Relaxed structures from a DFT study of these cases, among others:
- the reaction ScI* + F* + SiI4(g) → ScI2* + SiFI3(g) at a top Sc atom (originally bonded to 6 F) on ScF3(100) at its sixfold site
- the etch reaction ScF3(s) + 2 HI(g) → ScFI2(g) + 2 HF(g) of bulk ScF3 (Pm-3m)
- the reaction Sc* + 3 F* + 2 SiI4(g) → Sc vacancy + ScFI2(g) + 2 SiFI3(g) at a top Sc atom (originally bonded to 6 F) on ScF3(100) at its sixfold site
- a top Sc atom (originally bonded to 6 F) carrying 1 I (the surface has 1 F fewer) on ScF3(100) at its sixfold site
- a top Sc atom (originally bonded to 6 F) carrying 2 I (the surface has 2 F fewer) on ScF3(100) at its sixfold site
- the reaction Sc* + 3 F* → Sc vacancy + ScF3(g) at a top Sc atom (originally bonded to 6 F) on ScF3(100) at its sixfold site
- the reaction Sc* + 3 F* + 2 HI(g) → Sc vacancy + ScFI2(g) + 2 HF(g) at a top Sc atom (originally bonded to 6 F) on ScF3(100) at its sixfold site
- the reaction ScI* + F* + HI(g) → ScI2* + HF(g) at a top Sc atom (originally bonded to 6 F) on ScF3(100) at its sixfold site

They can include metastable forms and reference structures, such as a clean host or a free molecule. Learned potentials proposed many of the starting structures, and made any amorphous part.

A slab (87 F and 29 Sc atoms), relaxed in r2SCAN+rVV10 with the first 35 atoms held:
116
Lattice="12.7155 0 0 0 12.7155 0 0 0 32.5" pbc="T T F"
F 8.837 1.39 6.002
F 1.21 3.934 6.002
F 6.298 6.477 6
F 11.379 9.02 6.001
F 3.749 11.561 6.002
Sc 8.912 1.263 7.825
Sc 1.282 3.806 7.824
Sc 6.368 6.349 7.822
Sc 11.455 8.892 7.823
Sc 3.825 11.435 7.824
F 10.866 0.598 7.906
F 0.639 1.844 7.917
F 3.237 3.141 7.907
F 5.725 4.387 7.915
F 8.323 5.684 7.906
F 10.812 6.931 7.918
F 0.694 8.227 7.903
F 3.183 9.474 7.919
F 5.78 10.771 7.904
F 8.268 12.017 7.918
F 4.487 0.663 8.087
F 6.963 1.904 8.101
F 9.573 3.205 8.089
F 12.049 4.447 8.099
F 1.943 5.748 8.091
F 4.419 6.989 8.096
F 7.029 8.292 8.088
F 9.506 9.533 8.1
F 12.117 10.835 8.087
F 1.877 12.076 8.102
Sc 0.005 0.001 8.293
Sc 5.091 2.544 8.293
Sc 10.177 5.087 8.293
Sc 2.548 7.63 8.292
Sc 7.634 10.173 8.293
F 8.892 1.107 9.959
F 1.366 3.769 9.955
F 6.436 6.289 10.024
F 11.57 8.752 9.969
F 3.894 11.334 9.961
F 12.639 0.085 10.195
F 5.049 2.719 10.213
F 10.034 5.265 10.203
F 2.52 7.719 10.22
F 7.541 10.25 10.216
F 9.406 3.216 11.774
F 9.492 9.408 11.76
F 4.388 0.694 11.94
Sc 8.898 1.275 11.902
Sc 1.254 3.811 11.9
F 12.033 4.402 11.899
Sc 11.43 8.883 11.927
Sc 3.831 11.457 11.919
Sc 6.363 6.355 11.976
F 1.906 12 12.013
F 0.706 1.908 12.088
F 6.943 1.868 12.11
F 1.863 5.76 12.127
F 4.439 6.941 12.107
F 10.88 6.914 12.147
F 11.975 10.802 12.062
F 5.788 10.877 12.09
F 10.794 0.73 12.159
F 3.181 3.284 12.173
F 5.78 4.444 12.236
Sc 10.161 5.048 12.224
F 0.658 8.323 12.168
F 6.964 8.278 12.205
F 3.278 9.528 12.176
F 8.302 12.071 12.176
Sc 5.054 2.551 12.269
F 8.272 5.745 12.31
Sc 2.54 7.659 12.278
Sc 7.667 10.171 12.259
Sc 12.714 12.704 12.322
F 8.793 1.408 13.991
F 1.058 3.931 13.957
F 11.36 8.78 14.001
F 3.985 11.64 13.956
F 10.227 4.162 14.075
F 6.295 6.394 14.087
F 8.644 10.098 14.076
F 0.058 12.697 14.168
F 4.895 2.501 14.258
F 2.57 7.753 14.268
F 6.278 10.083 14.662
F 9.908 6.51 14.783
F 12.493 6.129 15.025
F 6.573 12.686 14.988
Sc 4.992 11.419 15.615
Sc 8.07 1.101 15.739
Sc 0.961 4.621 15.74
Sc 11.314 7.747 15.663
Sc 9.955 4.764 15.931
Sc 7.959 9.971 15.906
Sc 6.238 6.319 15.982
F 2.57 3.405 16.098
F 3.667 9.935 16.071
F 5.312 4.57 16.181
F 0.451 8.393 16.202
F 4.309 0.497 16.279
Sc 4.516 2.604 16.345
F 9.191 2.825 16.265
F 8.023 5.354 16.328
F 4.534 7.261 16.322
Sc 2.593 8.133 16.346
F 7.23 8.088 16.297
F 9.781 9.031 16.306
F 8.704 11.975 16.271
F 11.887 3.988 16.38
F 6.57 2.109 16.487
F 2.02 6.106 16.453
F 6.439 10.805 16.99
F 10.745 6.28 17.055
F 4.372 2.699 18.166
F 2.543 8.348 18.16

A slab (87 F and 29 Sc atoms), relaxed in r2SCAN+rVV10 with the first 35 atoms held:
116
Lattice="12.7155 0 0 0 12.7155 0 0 0 32.5" pbc="T T F"
F 8.837 1.39 6.002
F 1.21 3.934 6.002
F 6.298 6.477 6
F 11.379 9.02 6.001
F 3.749 11.561 6.002
Sc 8.912 1.263 7.825
Sc 1.282 3.806 7.824
Sc 6.368 6.349 7.822
Sc 11.455 8.892 7.823
Sc 3.825 11.435 7.824
F 10.866 0.598 7.906
F 0.639 1.844 7.917
F 3.237 3.141 7.907
F 5.725 4.387 7.915
F 8.323 5.684 7.906
F 10.812 6.931 7.918
F 0.694 8.227 7.903
F 3.183 9.474 7.919
F 5.78 10.771 7.904
F 8.268 12.017 7.918
F 4.487 0.663 8.087
F 6.963 1.904 8.101
F 9.573 3.205 8.089
F 12.049 4.447 8.099
F 1.943 5.748 8.091
F 4.419 6.989 8.096
F 7.029 8.292 8.088
F 9.506 9.533 8.1
F 12.117 10.835 8.087
F 1.877 12.076 8.102
Sc 0.005 0.001 8.293
Sc 5.091 2.544 8.293
Sc 10.177 5.087 8.293
Sc 2.548 7.63 8.292
Sc 7.634 10.173 8.293
F 8.89 1.155 9.956
F 1.344 3.76 9.964
F 6.426 6.28 10.003
F 11.591 8.7 9.953
F 3.867 11.332 9.951
F 12.671 0.094 10.196
F 5.052 2.727 10.209
F 10.067 5.218 10.218
F 2.511 7.733 10.223
F 7.54 10.249 10.217
F 9.497 9.422 11.694
F 4.416 0.687 11.908
Sc 8.896 1.25 11.902
Sc 1.254 3.812 11.912
Sc 11.419 8.88 11.887
Sc 3.832 11.459 11.905
F 9.47 3.183 11.975
F 12.042 4.429 11.965
Sc 6.356 6.35 11.953
F 5.773 10.844 12.033
F 12.012 10.779 12.007
F 10.788 0.669 12.087
F 6.96 1.886 12.104
F 1.899 5.756 12.111
F 4.443 6.971 12.083
F 1.916 12.035 12.052
F 0.671 1.919 12.153
F 3.172 3.247 12.17
F 5.753 4.449 12.222
F 10.807 6.95 12.247
F 0.639 8.279 12.186
F 6.988 8.262 12.186
F 3.238 9.546 12.182
F 8.269 12.062 12.184
Sc 5.06 2.547 12.259
Sc 10.159 5.047 12.283
F 8.259 5.737 12.259
Sc 2.542 7.663 12.288
Sc 7.656 10.157 12.278
Sc 12.709 12.696 12.321
F 4.047 11.655 13.931
F 8.865 1.352 13.966
F 1.111 4.011 13.963
F 11.415 8.825 13.983
F 8.807 10.035 14.012
F 6.3 6.399 14.051
F 4.923 2.491 14.24
F 12.643 12.617 14.167
F 10.19 4.781 14.272
F 2.654 7.76 14.289
F 6.456 10.13 14.513
F 6.67 12.688 14.897
F 0.042 6.403 15.046
Sc 5.137 11.451 15.539
Sc 8.166 1.042 15.721
Sc 1.14 4.768 15.725
Sc 11.667 8.019 15.702
Sc 8.124 9.957 15.837
Sc 6.384 6.293 15.945
F 3.846 9.967 16.023
F 2.713 3.513 16.057
F 4.448 0.496 16.247
F 9.38 2.574 16.241
F 5.404 4.578 16.173
F 8.1 5.304 16.182
F 7.436 8.065 16.169
F 8.818 11.922 16.216
Sc 4.627 2.619 16.333
F 0.716 8.654 16.29
F 10.01 9.186 16.283
F 6.678 2.112 16.426
F 12.125 4.152 16.417
Sc 10.025 4.539 16.404
F 10.589 6.55 16.437
F 4.73 7.311 16.351
Sc 2.842 8.193 16.38
F 2.192 6.211 16.542
F 6.564 10.766 16.887
F 4.443 2.658 18.148
F 9.935 4.503 18.228
F 2.785 8.455 18.185

A slab (87 F and 29 Sc atoms), relaxed in r2SCAN+rVV10 with the first 35 atoms held:
116
Lattice="12.7155 0 0 0 12.7155 0 0 0 32.5" pbc="T T F"
F 8.837 1.39 6.002
F 1.21 3.934 6.002
F 6.298 6.477 6
F 11.379 9.02 6.001
F 3.749 11.561 6.002
Sc 8.912 1.263 7.825
Sc 1.282 3.806 7.824
Sc 6.368 6.349 7.822
Sc 11.455 8.892 7.823
Sc 3.825 11.435 7.824
F 10.866 0.598 7.906
F 0.639 1.844 7.917
F 3.237 3.141 7.907
F 5.725 4.387 7.915
F 8.323 5.684 7.906
F 10.812 6.931 7.918
F 0.694 8.227 7.903
F 3.183 9.474 7.919
F 5.78 10.771 7.904
F 8.268 12.017 7.918
F 4.487 0.663 8.087
F 6.963 1.904 8.101
F 9.573 3.205 8.089
F 12.049 4.447 8.099
F 1.943 5.748 8.091
F 4.419 6.989 8.096
F 7.029 8.292 8.088
F 9.506 9.533 8.1
F 12.117 10.835 8.087
F 1.877 12.076 8.102
Sc 0.005 0.001 8.293
Sc 5.091 2.544 8.293
Sc 10.177 5.087 8.293
Sc 2.548 7.63 8.292
Sc 7.634 10.173 8.293
F 8.972 1.184 9.95
F 1.375 3.731 9.978
F 6.48 6.27 10.001
F 11.549 8.751 10.032
F 3.924 11.352 9.976
F 12.63 0.127 10.2
F 4.974 2.719 10.201
F 10.03 5.232 10.211
F 2.46 7.786 10.201
F 7.476 10.168 10.2
Sc 8.896 1.242 11.899
F 6.937 1.836 11.907
Sc 1.266 3.826 11.935
F 12.026 4.365 11.861
F 4.452 6.914 11.938
F 9.491 9.389 11.875
Sc 3.815 11.45 11.937
F 4.366 0.691 12.009
F 9.41 3.186 12.007
F 1.873 5.769 12
Sc 6.376 6.346 11.951
Sc 11.449 8.884 12.012
F 1.893 11.999 11.969
F 8.346 12.022 11.962
F 3.29 9.52 12.148
F 11.994 10.81 12.073
F 10.796 0.728 12.216
F 0.735 1.921 12.177
Sc 5.081 2.541 12.216
F 3.22 3.312 12.226
F 5.822 4.416 12.202
Sc 2.57 7.64 12.242
F 6.934 8.274 12.223
Sc 7.65 10.164 12.215
F 5.78 10.912 12.188
Sc 0.006 0 12.332
Sc 10.178 5.042 12.254
F 8.293 5.79 12.288
F 10.892 6.92 12.294
F 0.672 8.313 12.294
F 8.527 1.144 13.952
F 0.953 4.181 13.968
F 3.798 11.584 13.997
F 6.221 6.32 14.055
F 11.268 8.941 14.09
F 8.282 10.272 14.122
F 0.093 0.003 14.182
F 5.309 2.357 14.229
F 10.217 4.649 14.209
F 2.873 7.589 14.183
F 5.911 9.884 14.817
F 2.817 2.715 14.871
F 6.329 12.499 15.073
F 0.642 8.009 15.748
Sc 4.713 11.266 15.693
Sc 7.858 0.952 15.751
Sc 1.44 3.905 15.834
Sc 6.279 6.141 15.948
Sc 11.359 8.36 16.006
Sc 7.629 9.936 15.962
Sc 4.444 2.448 16.05
F 9.087 2.548 16.143
F 2.07 5.697 16.105
F 3.452 9.747 16.144
F 5.295 4.348 16.151
F 8.084 5.271 16.155
F 10.77 6.438 16.213
F 9.407 9.09 16.231
F 4.104 0.453 16.338
F 12.21 3.869 16.274
Sc 10.06 4.465 16.291
Sc 2.614 7.802 16.254
F 7.062 7.967 16.325
F 4.54 6.981 16.372
F 8.463 11.894 16.386
F 6.357 1.904 16.678
F 6.143 10.749 17.105
F 2.893 3.196 17.181
F 11.767 9.377 17.467
F 10.045 4.407 18.115
F 2.382 7.803 18.067

A molecule (1 F, 2 I and 1 Sc atoms), relaxed in r2SCAN+rVV10:
4
pbc="F F F"
Sc 0.034 0.111 0.139
F 0.371 1.218 1.531
I -1.818 -1.774 0.439
I 1.414 0.445 -2.109

A slab (87 F and 29 Sc atoms), relaxed in r2SCAN+rVV10 with the first 35 atoms held:
116
Lattice="12.7155 0 0 0 12.7155 0 0 0 32.5" pbc="T T F"
F 8.837 1.39 6.002
F 1.21 3.934 6.002
F 6.298 6.477 6
F 11.379 9.02 6.001
F 3.749 11.561 6.002
Sc 8.912 1.263 7.825
Sc 1.282 3.806 7.824
Sc 6.368 6.349 7.822
Sc 11.455 8.892 7.823
Sc 3.825 11.435 7.824
F 10.866 0.598 7.906
F 0.639 1.844 7.917
F 3.237 3.141 7.907
F 5.725 4.387 7.915
F 8.323 5.684 7.906
F 10.812 6.931 7.918
F 0.694 8.227 7.903
F 3.183 9.474 7.919
F 5.78 10.771 7.904
F 8.268 12.017 7.918
F 4.487 0.663 8.087
F 6.963 1.904 8.101
F 9.573 3.205 8.089
F 12.049 4.447 8.099
F 1.943 5.748 8.091
F 4.419 6.989 8.096
F 7.029 8.292 8.088
F 9.506 9.533 8.1
F 12.117 10.835 8.087
F 1.877 12.076 8.102
Sc 0.005 0.001 8.293
Sc 5.091 2.544 8.293
Sc 10.177 5.087 8.293
Sc 2.548 7.63 8.292
Sc 7.634 10.173 8.293
F 8.942 1.156 9.996
F 1.322 3.693 9.954
F 6.417 6.247 10.021
F 11.462 8.731 9.983
F 3.892 11.24 9.982
F 12.556 0.215 10.182
F 5.12 2.784 10.189
F 10.133 5.284 10.2
F 2.527 7.825 10.208
F 7.566 10.271 10.226
F 4.588 0.612 11.679
F 12.115 10.8 11.792
F 1.899 12.165 11.764
F 9.652 3.162 11.925
Sc 1.287 3.815 11.915
F 2 5.723 11.916
Sc 11.458 8.91 11.931
Sc 3.797 11.48 11.947
Sc 8.918 1.28 11.961
F 3.158 3.084 12.043
F 12.13 4.55 11.956
Sc 6.382 6.317 11.998
F 7.022 1.974 12.118
F 4.499 7.06 12.063
F 7.061 8.247 12.116
F 9.549 9.594 12.129
F 10.77 0.492 12.22
F 0.531 1.936 12.163
Sc 5.075 2.496 12.208
Sc 10.213 5.084 12.244
F 8.278 5.637 12.167
Sc 2.572 7.633 12.248
F 0.632 8.212 12.179
F 8.2 12.11 12.209
Sc 0.01 12.706 12.196
F 5.655 4.436 12.29
F 10.766 7.039 12.286
F 3.123 9.588 12.328
Sc 7.608 10.184 12.274
F 5.68 10.757 12.275
F 1.358 3.976 13.949
F 3.597 12.116 13.881
F 8.976 1.505 14.014
F 11.593 9.163 14.016
F 0.27 11.989 14.046
F 4.658 2.003 14.079
F 6.458 6.349 14.05
F 10.366 4.864 14.179
F 2.606 7.356 14.204
F 7.687 10.206 14.282
F 11.649 1.329 14.747
F 1.591 1.457 14.718
Sc 3.658 0.761 15.395
Sc 9.941 1.224 15.705
Sc 1.372 3.308 15.806
F 8.902 12.214 15.81
Sc 0.313 0.091 15.894
F 4.716 7.288 15.935
Sc 11.909 8.929 15.897
F 8.582 5.898 15.961
Sc 6.678 6.597 15.998
F 11.203 7.06 16.007
F 12.337 4.283 16.094
F 0.987 8.124 16.115
F 5.163 0.124 16.229
F 3.157 2.536 16.327
F 9.791 3.066 16.334
F 2.232 5.125 16.292
Sc 10.45 5.112 16.283
Sc 2.759 7.041 16.266
F 7.413 8.449 16.348
Sc 8.212 10.325 16.254
F 12.629 10.751 16.306
F 2.199 12.398 16.394
F 10.083 9.608 16.455
F 11.214 0.188 16.87
F 0.526 1.859 16.924
F 6.102 5.264 17.11
F 7.435 10.865 17.798
F 2.841 7.549 18.014
F 10.451 5.279 18.104

A slab (87 F and 29 Sc atoms), relaxed in r2SCAN+rVV10 with the first 35 atoms held:
116
Lattice="12.7155 0 0 0 12.7155 0 0 0 32.5" pbc="T T F"
F 8.837 1.39 6.002
F 1.21 3.934 6.002
F 6.298 6.477 6
F 11.379 9.02 6.001
F 3.749 11.561 6.002
Sc 8.912 1.263 7.825
Sc 1.282 3.806 7.824
Sc 6.368 6.349 7.822
Sc 11.455 8.892 7.823
Sc 3.825 11.435 7.824
F 10.866 0.598 7.906
F 0.639 1.844 7.917
F 3.237 3.141 7.907
F 5.725 4.387 7.915
F 8.323 5.684 7.906
F 10.812 6.931 7.918
F 0.694 8.227 7.903
F 3.183 9.474 7.919
F 5.78 10.771 7.904
F 8.268 12.017 7.918
F 4.487 0.663 8.087
F 6.963 1.904 8.101
F 9.573 3.205 8.089
F 12.049 4.447 8.099
F 1.943 5.748 8.091
F 4.419 6.989 8.096
F 7.029 8.292 8.088
F 9.506 9.533 8.1
F 12.117 10.835 8.087
F 1.877 12.076 8.102
Sc 0.005 0.001 8.293
Sc 5.091 2.544 8.293
Sc 10.177 5.087 8.293
Sc 2.548 7.63 8.292
Sc 7.634 10.173 8.293
F 8.934 1.188 10.007
F 1.294 3.703 9.961
F 6.433 6.207 9.993
F 11.483 8.736 10.002
F 3.902 11.249 9.988
F 12.566 0.17 10.19
F 5.118 2.815 10.194
F 10.115 5.224 10.208
F 2.508 7.826 10.208
F 7.574 10.32 10.201
F 4.575 0.634 11.689
F 1.897 12.156 11.76
Sc 1.271 3.814 11.927
F 1.971 5.727 11.913
Sc 6.38 6.334 11.949
F 4.51 7.061 11.937
F 7.068 8.263 11.95
F 12.095 10.791 11.851
Sc 8.904 1.266 11.981
F 9.622 3.152 12.047
F 12.095 4.526 12.02
Sc 11.475 8.896 11.958
Sc 3.793 11.488 11.958
F 7.01 1.993 12.114
F 3.156 3.125 12.051
F 9.553 9.562 12.14
F 8.184 12.097 12.139
F 10.773 0.528 12.192
F 0.541 1.926 12.154
Sc 5.068 2.518 12.218
F 8.255 5.647 12.155
F 10.766 7.019 12.248
F 0.659 8.209 12.224
Sc 7.611 10.182 12.203
Sc 0.003 12.7 12.223
Sc 10.185 5.08 12.255
Sc 2.595 7.623 12.251
F 3.136 9.581 12.335
F 5.688 10.757 12.272
F 5.662 4.476 12.368
F 3.613 12.131 13.887
F 1.293 3.97 13.96
F 6.513 6.698 14.008
F 0.372 11.96 14.039
F 8.838 1.292 14.054
F 4.641 2.022 14.085
F 11.626 8.987 14.064
F 10.156 4.984 14.218
F 2.885 7.196 14.163
F 7.743 10.198 14.214
F 1.576 1.47 14.725
F 11.611 1.2 14.768
F 9.975 11.629 14.821
Sc 3.614 0.787 15.401
Sc 9.874 0.94 15.698
Sc 1.326 3.33 15.827
F 4.902 8.168 15.785
Sc 0.294 0.035 15.893
Sc 6.601 7.067 15.902
Sc 12.144 8.736 15.91
Sc 8.749 10.509 15.883
F 1.21 7.943 16.045
F 12.237 4.267 16.127
F 8.3 5.997 16.129
F 11.228 6.935 16.124
F 9.79 2.883 16.199
F 2.263 5.124 16.244
Sc 3.234 6.923 16.206
F 5.097 0.204 16.317
F 3.111 2.549 16.35
Sc 10.322 5.008 16.294
F 0.021 10.616 16.269
F 5.118 5.858 16.428
F 7.616 8.805 16.37
F 2.187 12.397 16.406
F 10.296 9.484 16.536
F 8.478 12.313 16.643
F 11.223 0.053 16.926
F 0.489 1.834 16.907
F 3.155 7.484 17.94
F 10.119 5.081 18.107

A slab (87 F and 29 Sc atoms), relaxed in r2SCAN+rVV10 with the first 35 atoms held:
116
Lattice="12.7155 0 0 0 12.7155 0 0 0 32.5" pbc="T T F"
F 8.837 1.39 6.002
F 1.21 3.934 6.002
F 6.298 6.477 6
F 11.379 9.02 6.001
F 3.749 11.561 6.002
Sc 8.912 1.263 7.825
Sc 1.282 3.806 7.824
Sc 6.368 6.349 7.822
Sc 11.455 8.892 7.823
Sc 3.825 11.435 7.824
F 10.866 0.598 7.906
F 0.639 1.844 7.917
F 3.237 3.141 7.907
F 5.725 4.387 7.915
F 8.323 5.684 7.906
F 10.812 6.931 7.918
F 0.694 8.227 7.903
F 3.183 9.474 7.919
F 5.78 10.771 7.904
F 8.268 12.017 7.918
F 4.487 0.663 8.087
F 6.963 1.904 8.101
F 9.573 3.205 8.089
F 12.049 4.447 8.099
F 1.943 5.748 8.091
F 4.419 6.989 8.096
F 7.029 8.292 8.088
F 9.506 9.533 8.1
F 12.117 10.835 8.087
F 1.877 12.076 8.102
Sc 0.005 0.001 8.293
Sc 5.091 2.544 8.293
Sc 10.177 5.087 8.293
Sc 2.548 7.63 8.292
Sc 7.634 10.173 8.293
F 8.781 1.137 9.959
F 1.302 3.685 9.953
F 6.419 6.262 10.022
F 11.494 8.819 9.968
F 3.819 11.325 9.992
F 0.14 0.09 10.205
F 5.127 2.655 10.215
F 10.076 5.254 10.206
F 2.589 7.84 10.198
F 7.571 10.246 10.219
F 10.822 0.702 11.736
F 9.429 3.222 11.789
F 1.901 5.785 11.814
F 4.418 0.641 11.914
Sc 8.892 1.283 11.917
Sc 1.275 3.853 11.911
F 12.05 4.417 11.945
Sc 11.457 8.895 11.933
Sc 3.797 11.442 11.946
F 3.181 3.224 12.041
Sc 6.364 6.327 11.982
F 9.522 9.492 12.025
F 10.878 6.949 12.122
F 4.454 6.961 12.111
F 0.666 8.309 12.083
F 12.046 10.839 12.057
Sc 12.666 0.043 12.237
F 0.667 1.94 12.248
F 5.748 4.412 12.228
F 6.97 8.254 12.153
F 3.216 9.544 12.237
F 5.733 10.814 12.161
F 1.874 12.069 12.246
F 8.293 12.068 12.213
F 6.966 1.861 12.27
Sc 5.05 2.518 12.271
Sc 10.171 5.064 12.252
F 8.272 5.728 12.267
Sc 2.547 7.635 12.251
Sc 7.641 10.17 12.264
F 9.372 1.346 13.906
F 1.341 4.293 13.897
F 11.493 8.838 13.966
F 3.977 11.611 14.001
F 12.007 0.262 14.087
F 10.301 4.2 14.081
F 6.286 6.267 14.085
F 4.65 2.35 14.205
F 2.5 7.622 14.222
F 7.796 10.057 14.261
F 9.808 6.591 14.69
F 12.149 5.905 15.087
F 12.453 2.622 15.246
Sc 10.806 1.469 15.288
Sc 11.262 7.759 15.602
Sc 0.752 4.335 15.778
Sc 4.236 11.555 15.898
F 5.412 0.469 16.023
Sc 10.075 4.948 15.971
Sc 6.123 5.911 15.962
F 9.708 8.98 16.046
F 5.258 4.151 16.105
F 3.145 9.856 16.093
F 5.861 10.4 16.102
Sc 4.173 2.183 16.248
F 9.782 2.967 16.233
F 2.375 3.169 16.192
F 8.021 5.163 16.235
F 4.421 6.928 16.193
F 0.421 8.233 16.182
Sc 7.755 9.534 16.24
F 3.014 0.383 16.279
Sc 2.488 7.839 16.344
F 1.832 5.884 16.397
F 7.021 7.687 16.493
F 10.616 0.179 16.557
F 11.837 4.362 16.962
F 10.512 6.584 17.084
F 8.053 10.431 17.785
F 4.526 2.292 18.032
F 2.635 8.032 18.154

A slab (87 F and 29 Sc atoms), relaxed in r2SCAN+rVV10 with the first 35 atoms held:
116
Lattice="12.7155 0 0 0 12.7155 0 0 0 32.5" pbc="T T F"
F 8.837 1.39 6.002
F 1.21 3.934 6.002
F 6.298 6.477 6
F 11.379 9.02 6.001
F 3.749 11.561 6.002
Sc 8.912 1.263 7.825
Sc 1.282 3.806 7.824
Sc 6.368 6.349 7.822
Sc 11.455 8.892 7.823
Sc 3.825 11.435 7.824
F 10.866 0.598 7.906
F 0.639 1.844 7.917
F 3.237 3.141 7.907
F 5.725 4.387 7.915
F 8.323 5.684 7.906
F 10.812 6.931 7.918
F 0.694 8.227 7.903
F 3.183 9.474 7.919
F 5.78 10.771 7.904
F 8.268 12.017 7.918
F 4.487 0.663 8.087
F 6.963 1.904 8.101
F 9.573 3.205 8.089
F 12.049 4.447 8.099
F 1.943 5.748 8.091
F 4.419 6.989 8.096
F 7.029 8.292 8.088
F 9.506 9.533 8.1
F 12.117 10.835 8.087
F 1.877 12.076 8.102
Sc 0.005 0.001 8.293
Sc 5.091 2.544 8.293
Sc 10.177 5.087 8.293
Sc 2.548 7.63 8.292
Sc 7.634 10.173 8.293
F 6.317 6.286 9.946
F 9.028 1.031 10.008
F 1.363 3.614 9.984
F 11.531 8.694 9.966
F 4.013 11.276 9.968
F 12.493 0.401 10.173
F 5.019 2.712 10.207
F 10.188 5.264 10.201
F 2.462 7.867 10.189
F 7.499 10.298 10.23
F 12.028 10.883 11.571
F 1.946 12.113 11.615
F 9.255 3.239 11.656
F 12.124 4.631 11.75
F 8.305 5.827 11.82
F 9.507 9.46 11.847
F 4.458 0.664 11.888
Sc 8.87 1.293 11.949
Sc 1.236 3.847 11.936
F 1.967 5.741 11.862
Sc 6.397 6.337 11.894
Sc 11.449 8.888 11.915
Sc 3.867 11.445 11.925
F 4.464 6.997 11.983
F 6.937 1.784 12.073
F 6.959 8.285 12.146
Sc 0.094 12.656 12.101
Sc 5.053 2.542 12.245
F 3.158 3.217 12.225
F 5.795 4.408 12.168
Sc 2.563 7.634 12.214
F 0.64 8.311 12.235
F 3.214 9.563 12.221
F 8.396 12.047 12.237
F 0.67 1.885 12.348
Sc 10.177 5 12.271
F 10.79 7.003 12.343
Sc 7.682 10.156 12.275
F 5.785 10.86 12.354
F 10.93 0.757 12.634
F 10.91 3.308 13.474
F 11.405 9.713 13.8
F 0.49 11.799 13.877
F 3.539 11.841 13.886
F 8.896 1.481 13.989
F 1.13 4.239 13.95
F 9.114 5.188 14.043
F 6.247 6.3 13.968
F 4.844 2.455 14.237
F 2.595 7.495 14.155
F 8.156 9.899 14.259
F 11.499 5.489 14.689
Sc 10.691 1.868 14.765
Sc 12.162 10.778 15.338
F 11.175 12.684 15.301
F 2.681 1.218 15.494
F 12.324 2.671 15.641
Sc 0.315 4.608 15.738
F 0.539 9.134 15.672
F 3.054 9.891 15.672
Sc 2.854 11.902 15.762
Sc 3.781 2.853 15.949
F 9.719 3.22 15.912
F 4.888 4.609 15.878
Sc 9.791 5.273 15.88
Sc 5.982 6.277 15.864
F 7.029 7.968 15.978
Sc 8.727 9.101 16.041
F 1.166 6.351 16.13
F 9.685 7.303 16.103
Sc 2.304 8.083 16.161
F 10.503 10.106 16.21
F 4.292 7.23 16.255
F 2.079 3.817 16.421
F 7.76 5.409 16.42
F 0.937 11.652 16.411
F 11.435 4.93 17.04
F 4.173 12.132 16.989
F 4.582 2.327 17.481
F 8.153 9.863 17.581
F 2.219 8.271 17.98
